Relaxed structures from a DFT study of interstitial O at the coincidence interface of NiAl(110) with bcc Ta(110)

They can include metastable forms and reference structures, such as a clean host or a free molecule. Learned potentials proposed many of the starting structures, and made any amorphous part.

A periodic cell (Al48Ni48OTa36), relaxed in r2SCAN with the first 21 atoms held:
133
Lattice="8.5906 0 0 2.8635 8.0993 0 1.9081 0.719 25.8135" pbc="T T T"
Ta 4.364 1.773 21.035
Ta 7.228 1.773 21.035
Ta 10.091 1.773 21.035
Ta 4.667 7.039 21.037
Ta 7.531 7.039 21.037
Ta 10.395 7.039 21.037
Ta 3.089 4.404 21.104
Ta 5.953 4.404 21.104
Ta 8.816 4.404 21.104
Ni 4.522 8.462 23.332
Ni 7.386 8.462 23.332
Ni 10.249 8.462 23.332
Al 3.049 2.422 23.39
Al 5.913 2.422 23.39
Al 8.776 2.422 23.39
Ni 4.52 4.415 23.36
Ni 7.384 4.415 23.36
Ni 10.247 4.415 23.36
Al 5.99 6.406 23.39
Al 8.854 6.406 23.39
Al 11.718 6.406 23.39
Al 1.177 1.679 1.606
Al 4.041 1.679 1.606
Al 6.904 1.679 1.606
Ni 2.611 3.703 1.608
Ni 5.475 3.704 1.608
Ni 8.339 3.704 1.609
Al 4.046 5.729 1.607
Al 6.91 5.729 1.607
Al 9.774 5.729 1.607
Ni 5.475 7.753 1.6
Ni 8.339 7.754 1.599
Ni 11.202 7.754 1.598
Ni 2.61 1.68 3.63
Ni 5.474 1.681 3.629
Ni 8.339 1.682 3.63
Al 4.042 3.71 3.628
Al 6.906 3.71 3.628
Al 9.771 3.71 3.628
Ni 2.612 5.738 3.628
Ni 5.474 5.737 3.63
Ni 8.34 5.738 3.63
Al 4.042 7.758 3.622
Al 6.907 7.758 3.622
Al 9.771 7.759 3.623
Al 4.04 1.69 5.649
Al 6.909 1.69 5.649
Ni 5.474 3.712 5.648
Ni 8.34 3.712 5.647
Ni 5.473 7.767 5.64
Ni 8.339 7.767 5.641
Ni 11.203 7.767 5.643
Al 1.179 1.69 5.652
Ni 2.609 3.711 5.65
Al 4.042 5.739 5.654
Al 6.906 5.739 5.652
Al 9.771 5.739 5.654
Ni 2.605 1.694 7.675
Ni 5.474 1.695 7.663
Ni 8.343 1.696 7.676
Al 4.04 3.722 7.668
Al 6.904 3.72 7.665
Al 9.767 3.72 7.675
Ni 2.611 5.745 7.685
Ni 5.475 5.747 7.678
Ni 8.338 5.742 7.678
Al 4.045 7.77 7.673
Al 6.908 7.769 7.662
Al 9.772 7.767 7.666
Al 4.057 1.701 9.681
Al 6.89 1.698 9.681
Al 9.769 1.7 9.727
Ni 2.611 3.706 9.691
Ni 5.47 3.712 9.69
Ni 8.315 3.703 9.693
Al 9.773 5.74 9.703
Al 4.039 5.761 9.702
Al 6.906 5.75 9.696
Ni 5.497 7.797 9.691
Ni 8.34 7.788 9.688
Ni 11.201 7.794 9.692
Ni 2.7 1.722 11.694
Ni 5.472 1.707 11.741
Ni 8.245 1.689 11.694
Al 9.722 3.729 11.701
Al 4.021 3.781 11.695
Al 6.87 3.765 11.727
Ni 8.334 5.745 11.725
Ni 5.477 5.763 11.725
Al 6.941 7.744 11.729
Al 9.789 7.729 11.696
Al 4.092 7.782 11.703
Ni 11.201 5.756 11.77
Ta 5.321 3.12 14.042
Ta 2.52 3.263 14.031
Ta 4.069 5.771 14
Ta 6.903 5.763 13.991
Ta 9.734 5.758 14
Ta 11.293 8.261 14.033
Ta 8.493 8.404 14.045
Ta 8.153 3.109 14.082
Ta 5.662 8.409 14.088
O 9.772 1.711 14.324
Ta 4.071 1.713 16.39
Ta 6.902 1.7 16.39
Ta 9.783 1.705 16.399
Ta 3.126 4.433 16.432
Ta 5.993 4.417 16.404
Ta 8.84 4.44 16.429
Ta 4.952 7.081 16.441
Ta 7.799 7.104 16.413
Ta 10.664 7.09 16.441
Ta 5.04 3.076 18.699
Ta 7.91 3.071 18.702
Ta 10.775 3.083 18.72
Ta 4.006 5.742 18.72
Ta 6.87 5.738 18.702
Ta 9.73 5.74 18.721
Ta 8.795 8.46 18.746
Ta 5.934 8.463 18.75
Ta 11.655 8.454 18.77
Ni 4.51 2.371 25.398
Ni 7.374 2.37 25.398
Ni 10.237 2.37 25.398
Al 5.952 4.418 25.4
Al 8.815 4.418 25.4
Al 11.678 4.418 25.4
Ni 4.53 6.465 25.398
Ni 7.394 6.465 25.399
Ni 10.257 6.465 25.399
Al 5.953 8.468 25.379
Al 8.816 8.468 25.38
Al 11.679 8.468 25.379

A periodic cell (Al48Ni48OTa36), relaxed in r2SCAN with the first 21 atoms held:
133
Lattice="8.5906 0 0 2.8635 8.0993 0 1.9081 0.719 25.8135" pbc="T T T"
Ta 4.364 1.773 21.035
Ta 7.228 1.773 21.035
Ta 10.091 1.773 21.035
Ta 4.667 7.039 21.037
Ta 7.531 7.039 21.037
Ta 10.395 7.039 21.037
Ta 3.089 4.404 21.104
Ta 5.953 4.404 21.104
Ta 8.816 4.404 21.104
Ni 4.522 8.462 23.332
Ni 7.386 8.462 23.332
Ni 10.249 8.462 23.332
Al 3.049 2.422 23.39
Al 5.913 2.422 23.39
Al 8.776 2.422 23.39
Ni 4.52 4.415 23.36
Ni 7.384 4.415 23.36
Ni 10.247 4.415 23.36
Al 5.99 6.406 23.39
Al 8.854 6.406 23.39
Al 11.718 6.406 23.39
Al 1.17 1.671 1.6
Al 4.035 1.671 1.602
Al 6.898 1.671 1.601
Ni 2.605 3.695 1.603
Ni 5.47 3.697 1.603
Ni 8.332 3.696 1.601
Al 4.039 5.72 1.598
Al 6.904 5.721 1.598
Al 9.767 5.72 1.598
Ni 5.468 7.745 1.59
Ni 8.333 7.746 1.591
Ni 11.195 7.745 1.59
Ni 2.599 1.665 3.623
Ni 5.467 1.669 3.627
Ni 8.328 1.665 3.625
Al 4.033 3.695 3.618
Al 6.899 3.696 3.618
Al 9.759 3.695 3.617
Ni 2.6 5.72 3.617
Ni 5.466 5.723 3.612
Ni 8.331 5.725 3.615
Al 4.032 7.744 3.61
Al 6.899 7.746 3.61
Al 9.761 7.745 3.612
Al 1.165 1.674 5.644
Al 4.03 1.674 5.64
Al 6.896 1.672 5.647
Ni 2.595 3.697 5.636
Ni 5.465 3.693 5.634
Ni 8.326 3.697 5.637
Al 4.031 5.722 5.631
Al 6.895 5.723 5.631
Al 9.757 5.725 5.638
Ni 11.189 7.75 5.627
Ni 5.46 7.751 5.617
Ni 8.329 7.751 5.629
Al 4.026 3.699 7.648
Ni 5.46 5.711 7.644
Al 6.878 7.749 7.636
Al 4.039 7.752 7.643
Ni 2.596 1.693 7.663
Ni 5.458 1.671 7.667
Ni 8.322 1.68 7.681
Al 6.889 3.694 7.655
Al 9.75 3.704 7.653
Ni 2.602 5.732 7.651
Ni 8.314 5.726 7.656
Al 9.759 7.751 7.661
Ni 8.269 7.761 9.645
Al 4.01 1.672 9.689
Al 6.887 1.682 9.711
Al 9.766 1.678 9.689
Ni 2.59 3.681 9.67
Ni 5.439 3.67 9.671
Ni 8.314 3.679 9.678
Al 4.044 5.717 9.665
Al 6.87 5.708 9.67
Al 9.748 5.712 9.658
Ni 5.464 7.763 9.677
Ni 11.243 7.764 9.674
Al 9.742 7.749 11.484
Ni 11.21 5.672 11.642
Ni 5.369 1.71 11.739
Ni 8.41 1.715 11.731
Al 3.981 3.729 11.696
Al 6.843 3.679 11.696
Al 9.737 3.751 11.71
Ni 8.276 5.643 11.666
Ni 5.463 5.699 11.748
Al 4.062 7.701 11.709
Al 6.918 7.698 11.695
Ni 2.583 1.669 11.753
O 9.873 7.658 13.238
Ta 9.78 5.747 14.017
Ta 4.018 5.759 13.997
Ta 6.917 5.763 13.988
Ta 5.613 8.372 14.05
Ta 2.455 3.088 14.072
Ta 5.315 3.21 14.062
Ta 8.182 3.168 14.059
Ta 5.494 0.442 14.186
Ta 11.446 8.487 14.2
Ta 4.056 1.727 16.402
Ta 6.932 1.722 16.382
Ta 9.808 1.73 16.425
Ta 3.127 4.432 16.413
Ta 5.995 4.445 16.424
Ta 8.858 4.426 16.423
Ta 4.946 7.107 16.436
Ta 7.812 7.098 16.447
Ta 10.685 7.102 16.485
Ta 5.056 3.077 18.699
Ta 7.908 3.078 18.701
Ta 10.783 3.075 18.703
Ta 4.01 5.744 18.714
Ta 6.868 5.744 18.716
Ta 9.731 5.734 18.718
Ta 5.941 8.461 18.753
Ta 8.8 8.463 18.759
Ta 11.67 8.47 18.769
Ni 4.507 2.367 25.395
Ni 7.371 2.367 25.396
Ni 10.234 2.368 25.394
Al 5.948 4.414 25.397
Al 8.812 4.415 25.396
Al 11.676 4.414 25.397
Ni 4.527 6.463 25.394
Ni 7.391 6.463 25.394
Ni 10.254 6.463 25.393
Al 5.949 8.465 25.375
Al 8.813 8.465 25.375
Al 11.676 8.465 25.375

A periodic cell (Al48Ni48OTa36), relaxed in r2SCAN with the first 21 atoms held:
133
Lattice="8.5906 0 0 2.8635 8.0993 0 1.9081 0.719 25.8135" pbc="T T T"
Ta 4.364 1.773 21.035
Ta 7.228 1.773 21.035
Ta 10.091 1.773 21.035
Ta 4.667 7.039 21.037
Ta 7.531 7.039 21.037
Ta 10.395 7.039 21.037
Ta 3.089 4.404 21.104
Ta 5.953 4.404 21.104
Ta 8.816 4.404 21.104
Ni 4.522 8.462 23.332
Ni 7.386 8.462 23.332
Ni 10.249 8.462 23.332
Al 3.049 2.422 23.39
Al 5.913 2.422 23.39
Al 8.776 2.422 23.39
Ni 4.52 4.415 23.36
Ni 7.384 4.415 23.36
Ni 10.247 4.415 23.36
Al 5.99 6.406 23.39
Al 8.854 6.406 23.39
Al 11.718 6.406 23.39
Al 1.184 1.687 1.602
Al 4.047 1.687 1.603
Al 6.912 1.687 1.601
Ni 2.617 3.711 1.601
Ni 5.482 3.712 1.599
Ni 8.346 3.712 1.599
Al 4.052 5.735 1.597
Al 6.918 5.736 1.597
Al 9.78 5.737 1.597
Ni 5.481 7.759 1.593
Ni 8.346 7.761 1.593
Ni 11.21 7.761 1.591
Ni 2.619 1.691 3.627
Ni 5.487 1.694 3.623
Ni 8.348 1.694 3.626
Al 4.052 3.72 3.616
Al 6.919 3.722 3.615
Al 9.78 3.721 3.617
Ni 2.62 5.749 3.615
Ni 5.485 5.751 3.611
Ni 8.351 5.755 3.616
Al 4.051 7.771 3.613
Al 6.917 7.772 3.613
Al 9.782 7.772 3.612
Al 1.19 1.706 5.647
Al 4.056 1.704 5.64
Al 6.922 1.704 5.644
Ni 2.621 3.726 5.636
Ni 5.489 3.725 5.625
Ni 8.353 3.727 5.636
Al 4.056 5.753 5.63
Al 6.92 5.754 5.631
Al 9.784 5.752 5.638
Ni 5.485 7.783 5.626
Ni 8.355 7.78 5.629
Ni 11.215 7.779 5.629
Al 4.071 3.738 7.639
Al 6.91 3.735 7.645
Ni 5.489 5.777 7.644
Al 6.923 7.788 7.646
Ni 2.628 1.718 7.668
Ni 5.49 1.695 7.663
Ni 8.355 1.709 7.682
Al 9.782 3.737 7.664
Ni 2.635 5.763 7.655
Ni 8.348 5.756 7.651
Al 4.061 7.794 7.653
Al 9.791 7.783 7.651
Ni 2.679 3.736 9.649
Al 4.074 1.724 9.689
Al 6.909 1.719 9.69
Al 9.789 1.716 9.711
Ni 5.484 3.733 9.677
Ni 8.297 3.733 9.674
Al 4.08 5.789 9.669
Al 6.905 5.78 9.664
Al 9.792 5.785 9.659
Ni 5.509 7.827 9.671
Ni 8.36 7.816 9.667
Ni 11.225 7.82 9.677
Al 9.795 3.748 11.488
Ni 8.33 5.83 11.639
Ni 2.714 1.697 11.741
Ni 8.265 1.694 11.734
Al 4.032 3.808 11.693
Al 6.888 3.804 11.707
Ni 5.487 5.804 11.749
Ni 11.265 5.863 11.665
Al 4.106 7.825 11.697
Al 6.971 7.776 11.697
Al 9.802 7.755 11.713
Ni 5.498 1.741 11.753
O 9.679 3.871 13.242
Ta 5.343 3.156 14.046
Ta 4.03 5.768 13.989
Ta 6.929 5.769 13.996
Ta 9.755 5.787 14.016
Ta 5.64 8.314 14.064
Ta 8.5 8.441 14.076
Ta 11.366 8.358 14.064
Ta 2.602 2.979 14.184
Ta 8.102 3.04 14.192
Ta 4.06 1.686 16.401
Ta 6.904 1.685 16.425
Ta 9.775 1.691 16.38
Ta 3.122 4.428 16.438
Ta 5.987 4.415 16.428
Ta 4.937 7.077 16.433
Ta 7.805 7.093 16.424
Ta 10.667 7.098 16.434
Ta 8.836 4.425 16.476
Ta 5.036 3.074 18.707
Ta 7.897 3.065 18.717
Ta 10.763 3.071 18.708
Ta 4.005 5.739 18.719
Ta 6.865 5.736 18.714
Ta 9.735 5.747 18.72
Ta 5.921 8.454 18.745
Ta 11.656 8.457 18.748
Ta 8.786 8.458 18.75
Ni 4.514 2.373 25.397
Ni 7.377 2.373 25.397
Ni 10.241 2.372 25.395
Al 5.955 4.42 25.396
Al 8.819 4.42 25.396
Al 11.682 4.42 25.396
Ni 4.533 6.469 25.393
Ni 7.397 6.469 25.393
Ni 10.261 6.468 25.393
Al 5.956 8.471 25.375
Al 8.82 8.471 25.376
Al 11.683 8.471 25.375

A slab (Al48Ni48OTa36), relaxed in r2SCAN with the first 21 atoms held:
133
Lattice="8.5906 0 0 2.8635 8.0993 0 0 0 36.48" pbc="T T F"
Ta 1.503 1.775 13.38
Ta 4.367 1.775 13.38
Ta 7.23 1.775 13.38
Ta 3.086 4.408 13.448
Ta 5.95 4.408 13.448
Ta 8.814 4.408 13.448
Ta 4.67 7.041 13.38
Ta 7.533 7.041 13.38
Ta 10.397 7.041 13.38
Ni 1.654 0.359 15.676
Ni 4.518 0.359 15.676
Ni 7.381 0.359 15.676
Al 3.048 2.416 15.734
Al 5.911 2.416 15.734
Al 8.775 2.416 15.734
Ni 1.654 4.408 15.704
Ni 4.518 4.408 15.704
Ni 7.382 4.408 15.704
Al 3.125 6.4 15.734
Al 5.989 6.4 15.734
Al 8.852 6.4 15.734
O 1.786 1.284 5.387
Ta 3.264 0.248 6.426
Ta 0.314 0.354 6.443
Ta 2.137 2.979 6.443
Ta 6.054 0.355 6.453
Ta 4.994 3.031 6.526
Ta 7.789 3.081 6.534
Ta 4.041 5.734 6.538
Ta 6.941 5.691 6.468
Ta 9.774 5.784 6.484
Ta 4.062 1.69 8.731
Ta 6.933 1.697 8.743
Ta 3.089 4.404 8.737
Ta 5.953 4.401 8.737
Ta 8.822 4.413 8.722
Ta 4.996 7.109 8.722
Ta 7.856 7.104 8.711
Ta 10.714 7.101 8.741
Ta 1.2 1.699 8.758
Ta 4.01 5.74 11.046
Ta 6.87 5.742 11.05
Ta 9.735 5.737 11.046
Ta 0.226 0.36 11.098
Ta 3.094 0.357 11.086
Ta 5.956 0.355 11.091
Ta 2.167 3.082 11.052
Ta 5.025 3.076 11.058
Ta 7.889 3.082 11.056
Al 0.223 0.358 17.728
Al 3.086 0.358 17.728
Al 5.95 0.358 17.728
Ni 1.645 2.36 17.747
Ni 4.508 2.36 17.747
Ni 7.372 2.36 17.746
Al 3.086 4.408 17.749
Al 5.95 4.408 17.749
Al 8.813 4.408 17.749
Ni 4.528 6.455 17.746
Ni 7.392 6.455 17.747
Ni 10.255 6.455 17.747
Ni 1.654 0.359 19.766
Ni 4.518 0.359 19.766
Ni 7.382 0.358 19.766
Al 3.084 2.384 19.771
Al 5.947 2.384 19.771
Al 8.811 2.384 19.771
Ni 1.655 4.408 19.775
Ni 4.518 4.408 19.775
Ni 7.381 4.408 19.775
Al 3.089 6.433 19.771
Al 5.952 6.433 19.771
Al 8.816 6.433 19.771
Al 0.223 0.359 21.793
Al 3.086 0.359 21.793
Al 5.95 0.359 21.793
Ni 1.654 2.38 21.796
Ni 4.518 2.38 21.796
Ni 7.381 2.38 21.796
Al 3.086 4.409 21.798
Al 5.95 4.409 21.798
Al 8.813 4.409 21.798
Ni 4.519 6.437 21.796
Ni 7.382 6.438 21.796
Ni 10.246 6.438 21.795
Ni 1.654 0.359 23.816
Ni 4.518 0.359 23.816
Ni 7.381 0.359 23.816
Al 3.086 2.384 23.823
Al 5.95 2.384 23.823
Al 8.813 2.384 23.823
Ni 1.654 4.409 23.824
Ni 4.518 4.409 23.824
Ni 7.381 4.409 23.824
Al 3.086 6.433 23.823
Al 5.95 6.433 23.823
Al 8.813 6.433 23.823
Al 0.223 0.359 25.84
Al 3.086 0.359 25.84
Al 5.95 0.359 25.84
Al 3.086 4.409 25.843
Al 5.95 4.409 25.843
Al 8.813 4.409 25.843
Ni 1.654 2.384 25.86
Ni 4.518 2.384 25.86
Ni 7.381 2.384 25.86
Ni 4.518 6.434 25.86
Ni 7.381 6.434 25.86
Ni 10.245 6.434 25.86
Ni 1.654 0.359 27.851
Ni 4.518 0.359 27.851
Ni 7.381 0.359 27.851
Al 3.086 2.384 27.878
Al 5.95 2.384 27.878
Al 8.813 2.384 27.878
Ni 1.654 4.409 27.856
Ni 4.518 4.409 27.855
Ni 7.381 4.409 27.855
Al 3.086 6.434 27.878
Al 5.95 6.434 27.878
Al 8.813 6.434 27.878
Ni 1.654 2.384 29.791
Ni 4.518 2.384 29.791
Ni 7.381 2.384 29.791
Ni 4.518 6.434 29.791
Ni 7.381 6.434 29.791
Ni 10.245 6.434 29.791
Al 0.222 0.359 29.973
Al 3.086 0.359 29.973
Al 5.95 0.359 29.973
Al 3.086 4.409 29.974
Al 5.95 4.409 29.974
Al 8.813 4.409 29.975

A slab (Al48Ni48OTa36), relaxed in r2SCAN with the first 21 atoms held:
133
Lattice="8.5906 0 0 2.8635 8.0993 0 0 0 36.48" pbc="T T F"
Ta 1.503 1.775 13.38
Ta 4.367 1.775 13.38
Ta 7.23 1.775 13.38
Ta 3.086 4.408 13.448
Ta 5.95 4.408 13.448
Ta 8.814 4.408 13.448
Ta 4.67 7.041 13.38
Ta 7.533 7.041 13.38
Ta 10.397 7.041 13.38
Ni 1.654 0.359 15.676
Ni 4.518 0.359 15.676
Ni 7.381 0.359 15.676
Al 3.048 2.416 15.734
Al 5.911 2.416 15.734
Al 8.775 2.416 15.734
Ni 1.654 4.408 15.704
Ni 4.518 4.408 15.704
Ni 7.382 4.408 15.704
Al 3.125 6.4 15.734
Al 5.989 6.4 15.734
Al 8.852 6.4 15.734
Ta 0.222 0.358 6.505
Ta 3.086 0.359 6.505
Ta 5.95 0.359 6.505
Ta 2.13 3.047 6.504
Ta 4.993 3.047 6.504
Ta 7.857 3.047 6.504
Ta 4.043 5.769 6.504
Ta 6.906 5.769 6.504
Ta 9.769 5.769 6.504
Ta 1.189 1.706 8.745
Ta 4.053 1.706 8.745
Ta 6.917 1.706 8.745
Ta 3.086 4.408 8.727
Ta 5.95 4.408 8.727
Ta 8.813 4.408 8.727
Ta 4.983 7.111 8.745
Ta 7.846 7.111 8.745
Ta 10.71 7.111 8.745
Ta 2.167 3.079 11.049
Ta 5.03 3.079 11.049
Ta 7.894 3.079 11.049
Ta 4.006 5.737 11.049
Ta 6.869 5.737 11.049
Ta 9.733 5.737 11.049
Ta 0.223 0.359 11.101
Ta 3.086 0.358 11.101
Ta 5.95 0.359 11.101
Al 0.223 0.356 17.728
Al 3.086 0.356 17.728
Al 5.95 0.356 17.728
Ni 1.645 2.358 17.747
Ni 4.508 2.358 17.745
Ni 7.372 2.358 17.745
Al 3.086 4.406 17.749
Al 5.95 4.406 17.749
Ni 4.528 6.452 17.746
Ni 7.391 6.453 17.747
Ni 10.255 6.454 17.747
Al 8.814 4.406 17.75
Ni 1.654 0.355 19.765
Ni 4.517 0.352 19.767
Ni 7.383 0.354 19.764
Al 3.084 2.379 19.772
Al 5.947 2.379 19.77
Al 8.811 2.38 19.771
Ni 1.656 4.404 19.78
Ni 4.517 4.402 19.775
Ni 7.381 4.403 19.777
Al 3.09 6.428 19.772
Al 5.951 6.428 19.772
Al 8.817 6.428 19.771
Al 0.221 0.355 21.792
Al 3.086 0.354 21.794
Al 5.952 0.354 21.791
Ni 1.653 2.377 21.796
Ni 4.52 2.373 21.795
Ni 7.38 2.378 21.793
Al 3.089 4.403 21.802
Al 5.947 4.405 21.8
Al 8.813 4.404 21.799
Ni 4.517 6.436 21.798
Ni 7.382 6.432 21.795
Ni 10.247 6.431 21.796
Ni 7.379 0.35 23.814
Ni 1.648 0.358 23.815
Ni 4.527 0.35 23.81
Al 3.091 2.376 23.819
Al 5.953 2.38 23.825
Al 8.804 2.378 23.823
Ni 1.653 4.396 23.826
Ni 4.521 4.404 23.834
Ni 7.38 4.411 23.822
Al 3.084 6.425 23.825
Al 5.949 6.428 23.824
Al 8.817 6.424 23.822
Al 0.211 0.342 25.845
Al 3.091 0.346 25.822
Al 5.957 0.348 25.845
Ni 1.651 2.361 25.839
Al 3.09 4.394 25.847
Al 8.806 4.391 25.846
Ni 4.525 2.377 25.859
Ni 7.377 2.371 25.871
Al 5.953 4.4 25.861
Ni 4.508 6.418 25.858
Ni 7.395 6.423 25.851
Ni 10.242 6.407 25.866
Ni 1.67 0.334 27.822
Ni 4.511 0.356 27.838
Ni 1.653 4.38 27.841
Al 5.954 6.425 27.837
Ni 7.372 0.329 27.9
Al 3.089 2.375 27.854
Al 5.949 2.386 27.879
Al 8.812 2.366 27.867
Ni 4.5 4.416 27.898
Ni 7.401 4.413 27.901
Al 3.077 6.425 27.887
Al 8.817 6.423 27.883
Ni 1.673 2.315 29.729
Ni 4.503 2.412 29.79
Ni 7.381 2.404 29.8
Ni 4.566 6.445 29.753
Ni 7.34 6.448 29.755
Ni 10.235 6.573 29.835
Al 0.249 0.391 29.959
Al 3.097 0.368 29.981
Al 5.911 0.411 29.969
Al 5.95 4.42 30.018
Al 3.088 4.403 30.06
Al 8.81 4.39 30.056
O 10.239 4.976 30.976
